Relaxed structures: Fd-3m CoCr2O4(111) on Fm-3m Li2O(111)

2 cells of CoCr2O4(111) on 6 of Li2O(111), with [10-1] along [1-21]; the film is strained by −4.8% and −4.8% in the plane and +3.4% along its normal. The learned potential PET-MAD placed the film on the substrate, for up to three pairs of terminations. DFT then relaxed up to 6 Å on each side of the interface, with the rest of the substrate held and the rest of the film rigid, and the same atoms of each slab alone.

The interface (16 Co, 32 Cr, 84 Li and 106 O atoms), relaxed in r2SCAN+rVV10:
238
Lattice="0 5.5906 0 -9.6832 0 0 0 0 53.76" pbc="T T F"
Li -9.681 1.861 6.617
Li -6.454 1.861 6.617
Li -3.226 1.861 6.617
Li -8.067 4.657 6.617
Li -4.84 4.657 6.617
Li -1.612 4.657 6.617
O -8.067 2.794 7.244
O -4.839 2.794 7.244
O -1.611 2.794 7.244
O -9.681 5.589 7.244
O -6.453 5.589 7.244
O -3.225 5.589 7.244
Li -8.065 0.932 7.903
Li -4.837 0.932 7.903
Li -1.61 0.932 7.903
Li -9.679 3.727 7.903
Li -6.451 3.727 7.903
Li -3.223 3.727 7.903
Li -8.069 2.793 9.214
Li -4.841 2.793 9.214
Li -1.614 2.793 9.214
Li -6.455 5.588 9.214
Li -3.227 5.588 9.214
Li 0 5.588 9.214
O -8.065 0.931 9.872
O -4.837 0.931 9.872
O -1.609 0.931 9.872
O -9.678 3.726 9.872
O -6.451 3.726 9.872
O -3.223 3.726 9.872
Li -9.682 1.862 10.518
Li -6.454 1.862 10.518
Li -3.227 1.862 10.518
Li -8.068 4.657 10.518
Li -4.84 4.657 10.518
Li -1.613 4.657 10.518
Li -8.069 0.932 11.824
Li -4.842 0.932 11.824
Li -1.614 0.932 11.824
Li -6.455 3.727 11.824
Li -3.228 3.727 11.824
Li 0 3.727 11.824
O -6.455 1.864 12.482
O -3.228 1.864 12.482
O 0 1.864 12.482
O -8.069 4.659 12.482
O -4.842 4.659 12.482
O -1.614 4.659 12.482
Li -6.455 0 13.141
Li -3.228 0 13.141
Li 0 0 13.141
Li -8.069 2.795 13.141
Li -4.842 2.795 13.141
Li -1.614 2.795 13.141
Li -6.455 1.864 14.459
Li -3.228 1.864 14.459
Li 0 1.864 14.459
Li -8.069 4.659 14.459
Li -4.842 4.659 14.459
Li -1.614 4.659 14.459
O -6.455 0 15.118
O -3.228 0 15.118
O 0 0 15.118
O -8.069 2.795 15.118
O -4.842 2.795 15.118
O -1.614 2.795 15.118
Li -8.069 0.932 15.777
Li -4.842 0.932 15.777
Li -1.614 0.932 15.777
Li -6.455 3.727 15.777
Li -3.228 3.727 15.777
Li 0 3.727 15.777
Li -6.455 0 17.095
Li -3.228 0 17.095
Li 0 0 17.095
Li -8.069 2.795 17.095
Li -4.842 2.795 17.095
Li -1.614 2.795 17.095
O -8.069 0.932 17.753
O -4.842 0.932 17.753
O -1.614 0.932 17.753
O -6.455 3.727 17.753
O -3.228 3.727 17.753
O 0 3.727 17.753
Li -6.455 1.864 18.412
Li -3.228 1.864 18.412
Li 0 1.864 18.412
Li -8.069 4.659 18.412
Li -4.842 4.659 18.412
Li -1.614 4.659 18.412
Li -8.089 0.922 19.716
Li -1.644 0.928 19.735
Li -9.675 3.705 19.734
Li -6.433 3.682 19.742
Li -3.239 3.735 19.75
Li -4.798 0.967 19.755
O 0 1.857 20.332
O -6.409 1.822 20.42
O -3.239 1.882 20.426
O -8.033 4.646 20.409
O -4.864 4.662 20.444
O -1.631 4.651 20.362
Li -6.431 5.579 20.888
Li -0.036 0 20.992
Li -8.005 2.695 21.044
Li -1.615 2.807 21.037
Li -3.259 5.578 21.131
Li -4.843 2.853 21.161
Li -0.02 1.837 22.279
Li -3.172 1.901 22.414
Li -8.227 4.522 22.35
Li -1.607 4.651 22.365
Li -6.353 1.788 22.618
Li -4.819 4.717 22.773
O -8.066 2.621 22.901
O -0.065 5.587 22.867
O -1.574 2.797 23.02
O -3.162 0.033 23.083
O -4.806 2.856 23.292
Li -8.311 0.839 23.724
Li -1.567 0.928 23.683
Li -9.615 3.657 23.679
O -6.136 0.213 23.826
Li -6.738 3.524 23.921
Li -3.062 3.76 23.874
Li -4.482 1.07 24.024
O -8.087 4.608 24.761
Cr -6.709 5.52 25.634
Co -9.325 4.526 26.074
Co -4.907 2.836 26.392
O -5.866 1.304 26.896
O -5.879 4.352 26.944
O -8.083 0.034 27.116
O -3.329 0.047 27.14
O -3.198 2.776 27.058
O -8.283 2.87 27.217
O -0.951 4.132 27.229
Cr -4.965 0.045 28.151
Cr -2.621 1.424 28.22
Cr -7.403 1.451 28.191
Cr -2.563 4.215 28.155
Cr -7.383 4.232 28.258
Cr -0.142 2.884 28.362
O -6.553 0.059 29.281
O -1.792 2.799 29.329
O -1.879 0.021 29.409
O -4.096 1.303 29.409
O -6.683 2.815 29.42
O -4.124 4.342 29.377
O -8.914 1.516 29.451
O -8.908 4.107 29.5
Co -0.151 0.033 30.203
Co -4.945 2.829 30.201
Cr -8.158 2.789 30.737
Cr -3.345 5.586 30.703
Co -6.56 0.003 31.217
Co -1.727 2.796 31.248
O -2.583 1.28 32.019
O -7.444 1.508 32.012
O -9.659 2.774 32.015
O -7.425 4.075 32.019
O -2.602 4.303 32.012
O -4.817 5.569 32.015
O -4.948 2.778 32.135
O -0.107 5.574 32.135
Cr -8.982 1.387 33.206
Cr -4.143 1.387 33.206
Cr -6.563 2.788 33.208
Cr -8.985 4.182 33.206
Cr -4.14 4.182 33.206
Cr -1.721 5.583 33.208
O -8.177 2.792 34.278
O -3.335 5.587 34.278
O -8.308 0.001 34.397
O -0.836 1.267 34.401
O -5.7 1.496 34.394
O -3.467 2.797 34.397
O -5.677 4.062 34.401
O -0.859 4.291 34.394
Co -1.721 2.777 35.162
Co -6.563 5.572 35.162
Cr -4.948 2.785 35.685
Cr -0.107 5.58 35.685
Co -8.176 2.793 36.208
Co -3.335 5.588 36.208
O -9.038 1.28 36.976
O -4.216 1.508 36.969
O -6.431 2.774 36.972
O -4.197 4.075 36.976
O -9.058 4.303 36.969
O -1.59 5.569 36.972
O -1.721 2.778 37.092
O -6.562 5.574 37.092
Cr -5.754 1.387 38.163
Cr -0.915 1.387 38.163
Cr -3.335 2.788 38.164
Cr -5.757 4.182 38.163
Cr -0.913 4.182 38.163
Cr -8.176 5.583 38.164
O -4.949 2.792 39.235
O -0.108 5.587 39.235
O -5.081 0.001 39.354
O -7.291 1.267 39.358
O -2.473 1.496 39.35
O -0.239 2.797 39.354
O -2.449 4.062 39.358
O -7.314 4.291 39.35
Co -8.18 2.778 40.149
Co -3.333 5.569 40.151
Cr -6.568 5.577 40.612
Cr -1.705 2.753 40.679
Co -0.092 0.038 41.148
Co -4.868 2.854 41.152
O -5.832 1.344 41.788
O -0.884 4.071 41.908
O -5.754 4.359 41.894
O -0.98 1.493 41.986
O -3.179 2.825 42.016
O -8.037 5.576 41.951
O -8.192 2.825 42.098
O -3.307 5.59 42.121
Cr -4.95 0.179 43.004
Cr -7.324 1.404 43.058
Cr -7.256 4.202 43.13
Cr -2.357 4.248 43.089
Cr -0.097 2.753 43.187
Cr -2.559 1.458 43.382
O -6.471 0.023 44.127
O -6.508 2.788 44.129
O -1.685 2.878 44.212
O -4.162 1.226 44.327
O -1.904 5.556 44.33
O -8.849 1.5 44.38
O -8.774 4.027 44.529
Co -0.143 5.54 44.755
Co -5.497 1.542 45.55
Cr -7.844 2.723 45.497
O -6.845 1.996 46.761

The strained slab of Fd-3m CoCr2O4(111) alone (16 Co, 32 Cr and 64 O atoms), relaxed in r2SCAN+rVV10:
112
Lattice="0 5.5906 0 -9.6832 0 0 0 0 35.84" pbc="T T F"
O -7.797 4.712 6.88
Cr -6.677 5.467 7.99
Co -9.131 4.409 8.117
Co -4.747 2.765 8.9
O -5.759 1.252 9.187
O -5.73 4.316 9.215
O -2.994 2.735 9.293
O -3.176 0.022 9.399
O -8.101 2.834 9.443
O -0.751 4.088 9.373
O -7.994 5.566 9.365
Cr -4.802 0.005 10.411
Cr -2.363 4.193 10.357
Cr -7.274 1.407 10.453
Cr -2.44 1.393 10.47
Cr -7.236 4.191 10.513
Cr -9.654 2.878 10.554
O -6.409 0.018 11.534
O -1.602 2.78 11.55
O -3.937 4.301 11.61
O -1.707 5.574 11.641
O -3.927 1.274 11.653
O -8.781 1.497 11.685
O -6.531 2.774 11.66
O -8.761 4.072 11.737
Co -9.674 0.004 12.446
Co -4.783 2.801 12.434
Cr -3.178 5.548 12.938
Cr -8.009 2.756 12.977
Co -1.567 2.765 13.471
Co -6.401 5.559 13.464
O -7.284 1.475 14.249
O -2.443 4.27 14.249
O -2.424 1.247 14.256
O -9.5 2.74 14.252
O -7.265 4.042 14.256
O -4.658 5.535 14.252
O -4.789 2.745 14.372
O -9.63 5.54 14.372
Cr -8.822 1.353 15.443
Cr -3.983 1.353 15.443
Cr -6.403 2.754 15.445
Cr -8.825 4.149 15.443
Cr -3.981 4.149 15.443
Cr -1.562 5.55 15.445
O -8.017 2.758 16.515
O -3.176 5.554 16.515
O -0.676 1.233 16.638
O -5.541 1.462 16.631
O -3.307 2.763 16.634
O -5.518 4.029 16.638
O -0.699 4.257 16.631
O -8.149 5.559 16.634
Co -1.562 2.743 17.399
Co -6.403 5.539 17.399
Cr -4.789 2.751 17.922
Cr -9.63 5.547 17.922
Co -8.017 2.76 18.445
Co -3.175 5.555 18.445
O -8.879 1.247 19.213
O -4.057 1.475 19.206
O -6.272 2.74 19.209
O -4.037 4.042 19.213
O -8.898 4.27 19.206
O -1.43 5.535 19.209
O -1.561 2.745 19.329
O -6.403 5.54 19.329
Cr -5.595 1.353 20.4
Cr -0.756 1.353 20.399
Cr -3.175 2.754 20.401
Cr -5.597 4.149 20.399
Cr -0.753 4.149 20.4
Cr -8.017 5.55 20.401
O -4.79 2.758 21.472
O -9.631 5.554 21.472
O -7.132 1.233 21.595
O -2.313 1.462 21.587
O -0.08 2.763 21.591
O -2.29 4.029 21.595
O -7.155 4.257 21.587
O -4.921 5.559 21.591
Co -8.02 2.744 22.386
Co -3.174 5.535 22.388
Cr -6.409 5.543 22.849
Cr -1.546 2.72 22.916
Co -9.616 0.004 23.384
Co -4.708 2.821 23.389
O -5.672 1.311 24.025
O -0.724 4.038 24.144
O -5.594 4.326 24.131
O -0.82 1.459 24.223
O -7.877 5.543 24.188
O -8.033 2.792 24.335
O -3.02 2.791 24.253
O -3.148 5.556 24.358
Cr -4.791 0.145 25.241
Cr -7.164 1.37 25.295
Cr -2.198 4.214 25.326
Cr -9.621 2.72 25.423
Cr -7.097 4.168 25.367
Cr -2.4 1.424 25.619
O -6.349 2.755 26.366
O -1.526 2.845 26.448
O -6.311 5.58 26.364
O -4.002 1.193 26.564
O -8.69 1.466 26.617
O -1.745 5.522 26.567
O -8.614 3.994 26.766
Co -9.667 5.506 26.992
Cr -7.685 2.689 27.734
Co -5.338 1.509 27.787
O -6.686 1.962 28.997

The interface (16 Co, 32 Cr, 84 Li and 106 O atoms), relaxed in r2SCAN+rVV10:
238
Lattice="0 5.5906 0 -9.6832 0 0 0 0 53.76" pbc="T T F"
Li -9.681 1.861 6.647
Li -6.454 1.861 6.647
Li -3.226 1.861 6.647
Li -8.067 4.657 6.647
Li -4.84 4.657 6.647
Li -1.612 4.657 6.647
O -8.067 2.794 7.274
O -4.839 2.794 7.274
O -1.611 2.794 7.274
O -9.681 5.589 7.274
O -6.453 5.589 7.274
O -3.225 5.589 7.274
Li -8.065 0.932 7.933
Li -4.837 0.932 7.933
Li -1.61 0.932 7.933
Li -9.679 3.727 7.933
Li -6.451 3.727 7.933
Li -3.223 3.727 7.933
Li -8.069 2.793 9.245
Li -4.841 2.793 9.245
Li -1.614 2.793 9.245
Li -6.455 5.588 9.245
Li -3.227 5.588 9.245
Li 0 5.588 9.245
O -8.065 0.931 9.902
O -4.837 0.931 9.902
O -1.609 0.931 9.902
O -9.678 3.726 9.902
O -6.451 3.726 9.902
O -3.223 3.726 9.902
Li -9.682 1.862 10.548
Li -6.454 1.862 10.548
Li -3.227 1.862 10.548
Li -8.068 4.657 10.548
Li -4.84 4.657 10.548
Li -1.613 4.657 10.548
Li -8.069 0.932 11.854
Li -4.842 0.932 11.854
Li -1.614 0.932 11.854
Li -6.455 3.727 11.854
Li -3.228 3.727 11.854
Li 0 3.727 11.854
O -6.455 1.864 12.513
O -3.228 1.864 12.513
O 0 1.864 12.513
O -8.069 4.659 12.513
O -4.842 4.659 12.513
O -1.614 4.659 12.513
Li -6.455 0 13.171
Li -3.228 0 13.171
Li 0 0 13.171
Li -8.069 2.795 13.171
Li -4.842 2.795 13.171
Li -1.614 2.795 13.171
Li -6.455 1.864 14.489
Li -3.228 1.864 14.489
Li 0 1.864 14.489
Li -8.069 4.659 14.489
Li -4.842 4.659 14.489
Li -1.614 4.659 14.489
O -6.455 0 15.148
O -3.228 0 15.148
O 0 0 15.148
O -8.069 2.795 15.148
O -4.842 2.795 15.148
O -1.614 2.795 15.148
Li -8.069 0.932 15.807
Li -4.842 0.932 15.807
Li -1.614 0.932 15.807
Li -6.455 3.727 15.807
Li -3.228 3.727 15.807
Li 0 3.727 15.807
Li -6.455 0 17.125
Li -3.228 0 17.125
Li 0 0 17.125
Li -8.069 2.795 17.125
Li -4.842 2.795 17.125
Li -1.614 2.795 17.125
O -8.069 0.932 17.784
O -4.842 0.932 17.784
O -1.614 0.932 17.784
O -6.455 3.727 17.784
O -3.228 3.727 17.784
O 0 3.727 17.784
Li -6.455 1.864 18.442
Li -3.228 1.864 18.442
Li 0 1.864 18.442
Li -8.069 4.659 18.442
Li -4.842 4.659 18.442
Li -1.614 4.659 18.442
Li -0.027 3.719 19.742
Li -8.048 0.882 19.768
Li -4.857 0.942 19.778
Li -1.606 0.909 19.765
Li -3.267 3.724 19.767
Li -6.41 3.774 19.787
O -9.652 1.849 20.436
O -3.248 1.857 20.396
O -8.03 4.619 20.448
O -1.616 4.652 20.367
O -6.482 1.877 20.456
O -4.853 4.682 20.456
Li -8.048 2.786 20.888
Li -1.661 2.802 21.02
Li -3.231 0.014 21.068
Li -9.615 5.476 21.081
Li -6.461 0.087 21.21
Li -4.889 2.781 21.169
Li -1.635 4.635 22.319
Li -0.188 1.705 22.353
Li -3.225 1.858 22.398
Li -4.795 4.706 22.434
Li -7.952 4.602 22.666
Li -6.451 1.958 22.867
O -1.678 2.788 22.902
O -0.004 5.422 22.948
O -3.19 0.006 23.057
O -4.781 2.845 23.127
O -6.418 0.086 23.277
Li -1.552 0.868 23.734
Li -3.184 3.73 23.709
Li -0.237 3.618 23.765
Li -4.688 0.971 23.894
O -7.73 3.079 23.947
Li -8.388 0.711 24.003
Li -6.069 3.929 24.095
O -0.01 1.842 24.833
Cr -8.324 2.77 25.717
Co -1.261 1.783 26.141
Co -6.53 0.081 26.575
O -7.512 1.603 27.045
O -7.501 4.137 26.984
O -4.796 0.027 27.13
O -4.966 2.893 27.228
O -0.035 2.872 27.205
O -0.229 0.118 27.3
O -2.571 1.402 27.306
Cr -4.185 1.473 28.233
Cr -6.599 2.885 28.246
Cr -9.018 1.484 28.345
Cr -9.043 4.289 28.28
Cr -4.247 4.266 28.308
Cr -1.771 0.144 28.437
O -3.417 0.055 29.409
O -8.185 2.903 29.372
O -8.319 0.068 29.504
O -5.749 1.588 29.462
O -3.511 2.865 29.495
O -5.727 4.149 29.493
O -0.869 4.362 29.535
O -0.86 1.359 29.585
Co -6.58 0.082 30.286
Co -1.783 2.877 30.288
Cr -0.113 0.041 30.822
Cr -4.979 2.836 30.788
Co -3.362 0.048 31.329
Co -8.196 2.845 31.305
O -1.612 0.025 32.1
O -9.061 1.327 32.104
O -4.238 1.555 32.097
O -6.454 2.82 32.1
O -4.219 4.122 32.104
O -9.08 4.35 32.097
O -6.584 0.03 32.22
O -1.743 2.825 32.22
Cr -8.199 0.039 33.292
Cr -5.776 1.434 33.291
Cr -0.937 1.433 33.291
Cr -3.357 2.834 33.292
Cr -5.779 4.229 33.291
Cr -0.935 4.229 33.291
O -0.13 0.043 34.363
O -4.971 2.838 34.363
O -5.103 0.048 34.482
O -7.313 1.313 34.486
O -2.495 1.542 34.479
O -0.261 2.843 34.482
O -2.472 4.109 34.486
O -7.337 4.337 34.479
Co -3.357 0.028 35.246
Co -8.199 2.824 35.246
Cr -6.584 0.036 35.77
Cr -1.743 2.831 35.77
Co -0.129 0.044 36.292
Co -4.971 2.84 36.292
O -8.067 0.025 37.057
O -5.833 1.327 37.061
O -1.011 1.555 37.053
O -3.226 2.82 37.057
O -0.991 4.122 37.061
O -5.852 4.35 37.053
O -3.357 0.03 37.177
O -8.198 2.825 37.177
Cr -4.971 0.039 38.249
Cr -7.393 1.433 38.247
Cr -2.549 1.434 38.247
Cr -0.129 2.834 38.249
Cr -7.39 4.229 38.247
Cr -2.551 4.229 38.247
O -6.585 0.043 39.32
O -1.744 2.838 39.32
O -1.875 0.048 39.439
O -4.085 1.313 39.443
O -8.95 1.542 39.435
O -6.717 2.843 39.439
O -8.927 4.109 39.443
O -4.109 4.337 39.435
Co -0.133 0.029 40.234
Co -4.969 2.82 40.236
Cr -8.204 2.828 40.697
Cr -3.341 0.004 40.764
Co -6.504 0.106 41.237
Co -1.728 2.88 41.233
O -7.468 4.186 41.873
O -2.52 1.323 41.992
O -7.389 1.61 41.979
O -9.673 2.827 42.036
O -4.815 0.077 42.101
O -2.616 4.335 42.071
O -0.145 0.076 42.183
O -4.943 2.841 42.206
Cr -6.586 3.021 43.089
Cr -8.961 4.245 43.143
Cr -8.892 1.452 43.214
Cr -3.993 1.5 43.174
Cr -1.733 0.005 43.271
Cr -4.196 4.3 43.468
O -8.145 0.039 44.215
O -8.107 2.864 44.212
O -3.321 0.13 44.297
O -3.541 2.808 44.415
O -5.799 4.069 44.412
O -0.803 4.342 44.465
O -0.727 1.279 44.614
Co -1.78 2.791 44.84
Co -7.135 4.382 45.635
Cr -9.481 5.565 45.582
O -8.484 4.837 46.845

The strained slab of Fd-3m CoCr2O4(111) alone (16 Co, 32 Cr and 64 O atoms), relaxed in r2SCAN+rVV10:
112
Lattice="0 5.5906 0 -9.6832 0 0 0 0 35.84" pbc="T T F"
O -9.52 1.968 6.882
Cr -8.406 2.737 7.99
Co -1.171 1.663 8.116
Co -6.478 0.034 8.896
O -7.462 1.584 9.213
O -7.49 4.113 9.183
O -4.726 0.004 9.29
O -0.15 0.106 9.441
O -2.482 1.358 9.372
O -0.043 2.835 9.362
O -4.907 2.882 9.397
Cr -4.094 1.463 10.353
Cr -6.533 2.865 10.408
Cr -9.006 4.267 10.449
Cr -8.967 1.461 10.511
Cr -4.171 4.253 10.468
Cr -1.703 0.149 10.555
O -3.335 0.051 11.548
O -8.14 2.88 11.531
O -5.668 1.571 11.607
O -3.439 2.843 11.639
O -8.262 0.043 11.657
O -0.808 1.342 11.736
O -5.658 4.135 11.65
O -0.83 4.358 11.683
Co -6.515 0.071 12.432
Co -1.722 2.865 12.444
Cr -4.91 2.818 12.935
Cr -0.057 0.025 12.975
Co -3.299 0.034 13.469
Co -8.132 2.829 13.462
O -1.548 0.01 14.25
O -4.174 1.54 14.247
O -6.389 2.805 14.25
O -9.016 4.335 14.247
O -8.996 1.312 14.254
O -4.155 4.107 14.254
O -6.52 0.015 14.37
O -1.679 2.81 14.37
Cr -8.134 0.024 15.442
Cr -5.712 1.418 15.441
Cr -0.873 1.418 15.44
Cr -3.293 2.819 15.442
Cr -5.715 4.213 15.44
Cr -0.871 4.214 15.441
O -0.066 0.028 16.513
O -4.907 2.823 16.513
O -5.039 0.033 16.632
O -7.249 1.298 16.636
O -2.431 1.527 16.628
O -0.197 2.828 16.632
O -2.407 4.094 16.636
O -7.272 4.322 16.628
Co -3.293 0.013 17.396
Co -8.134 2.808 17.396
Cr -6.52 0.021 17.92
Cr -1.678 2.816 17.92
Co -0.065 0.029 18.442
Co -4.907 2.825 18.442
O -8.003 0.01 19.206
O -5.769 1.312 19.21
O -0.946 1.54 19.203
O -3.161 2.805 19.206
O -0.927 4.107 19.21
O -5.788 4.335 19.203
O -3.292 0.015 19.326
O -8.134 2.81 19.326
Cr -4.907 0.024 20.399
Cr -7.329 1.418 20.397
Cr -2.485 1.418 20.397
Cr -0.065 2.819 20.399
Cr -7.326 4.214 20.397
Cr -2.487 4.213 20.397
O -6.521 0.028 21.469
O -1.679 2.823 21.469
O -1.811 0.033 21.588
O -4.021 1.298 21.593
O -8.886 1.527 21.585
O -6.652 2.828 21.588
O -8.863 4.094 21.593
O -4.045 4.322 21.585
Co -0.069 0.014 22.384
Co -4.905 2.805 22.386
Cr -8.14 2.813 22.847
Cr -3.277 5.58 22.914
Co -6.439 0.091 23.387
Co -1.664 2.865 23.382
O -7.404 4.171 24.023
O -2.456 1.308 24.142
O -7.325 1.595 24.128
O -9.609 2.812 24.186
O -2.551 4.32 24.221
O -4.75 0.062 24.251
O -0.081 0.061 24.333
O -4.879 2.826 24.356
Cr -6.522 3.006 25.238
Cr -3.929 1.485 25.324
Cr -8.896 4.23 25.293
Cr -8.828 1.437 25.364
Cr -1.669 5.581 25.421
Cr -4.132 4.285 25.618
O -8.081 0.024 26.364
O -3.257 0.114 26.447
O -8.043 2.849 26.362
O -3.476 2.793 26.564
O -5.734 4.054 26.561
O -0.739 4.327 26.615
O -0.663 1.264 26.764
Co -1.716 2.776 26.989
Cr -9.417 5.55 27.732
Co -7.07 4.367 27.785
O -8.42 4.822 28.995
